Relaxed crystal structures

LaYSi2 (Cmcm), relaxed in r2SCAN:
{"group": "Cmcm", "cell": {"a": 4.51, "b": 12.887, "c": 6.539}, "sites": [["La", "4c", 0, 0.448, 0.25], ["Y", "4c", 0, 0.7243, 0.25], ["Si", "8f", 0, 0.1032, 0.0627]]}

LaYSi2 (Cmcm), relaxed in r2SCAN:
{"group": "Cmcm", "cell": {"a": 4.375, "b": 13.672, "c": 6.405}, "sites": [["Y", "4c", 0, 0.4534, 0.25], ["La", "4c", 0, 0.7246, 0.25], ["Si", "8f", 0, 0.0877, 0.0571]]}

La3YSi4 (Amm2), relaxed in r2SCAN:
{"group": "Amm2", "cell": {"a": 6.616, "b": 4.564, "c": 13.112}, "sites": [["La", "2a", 0, 0, 0.448], ["La", "2b", 0.5, 0, 0.5526], ["Y", "2a", 0, 0, 0.722], ["La", "2b", 0.5, 0, 0.2733], ["Si", "4c", 0.1834, 0, 0.0969], ["Si", "4c", 0.3099, 0, 0.9038]]}

LaThSi2 (Cmcm), relaxed in r2SCAN:
{"group": "Cmcm", "cell": {"a": 4.502, "b": 13.629, "c": 6.536}, "sites": [["Th", "4c", 0, 0.4505, 0.25], ["La", "4c", 0, 0.7225, 0.25], ["Si", "8f", 0, 0.0893, 0.0592]]}

SrLa3Si4 (Amm2), relaxed in r2SCAN:
{"group": "Amm2", "cell": {"a": 6.663, "b": 4.642, "c": 13.642}, "sites": [["La", "2a", 0, 0, 0.448], ["La", "2b", 0.5, 0, 0.5484], ["Sr", "2a", 0, 0, 0.7225], ["La", "2b", 0.5, 0, 0.2761], ["Si", "4c", 0.1868, 0, 0.085], ["Si", "4c", 0.3182, 0, 0.9095]]}

CaLa3Si4 (Amm2), relaxed in r2SCAN:
{"group": "Amm2", "cell": {"a": 6.637, "b": 4.601, "c": 13.293}, "sites": [["La", "2a", 0, 0, 0.448], ["La", "2b", 0.5, 0, 0.5519], ["Ca", "2a", 0, 0, 0.7216], ["La", "2b", 0.5, 0, 0.275], ["Si", "4c", 0.1847, 0, 0.0918], ["Si", "4c", 0.3165, 0, 0.9082]]}

SrLa3Si4 (Amm2), relaxed in PBEsol:
{"group": "Amm2", "cell": {"a": 6.603, "b": 4.555, "c": 13.424}, "sites": [["La", "2a", 0, 0, 0.448], ["La", "2b", 0.5, 0, 0.5512], ["Sr", "2a", 0, 0, 0.7245], ["La", "2b", 0.5, 0, 0.2766], ["Si", "4c", 0.188, 0, 0.0869], ["Si", "4c", 0.3166, 0, 0.9111]]}
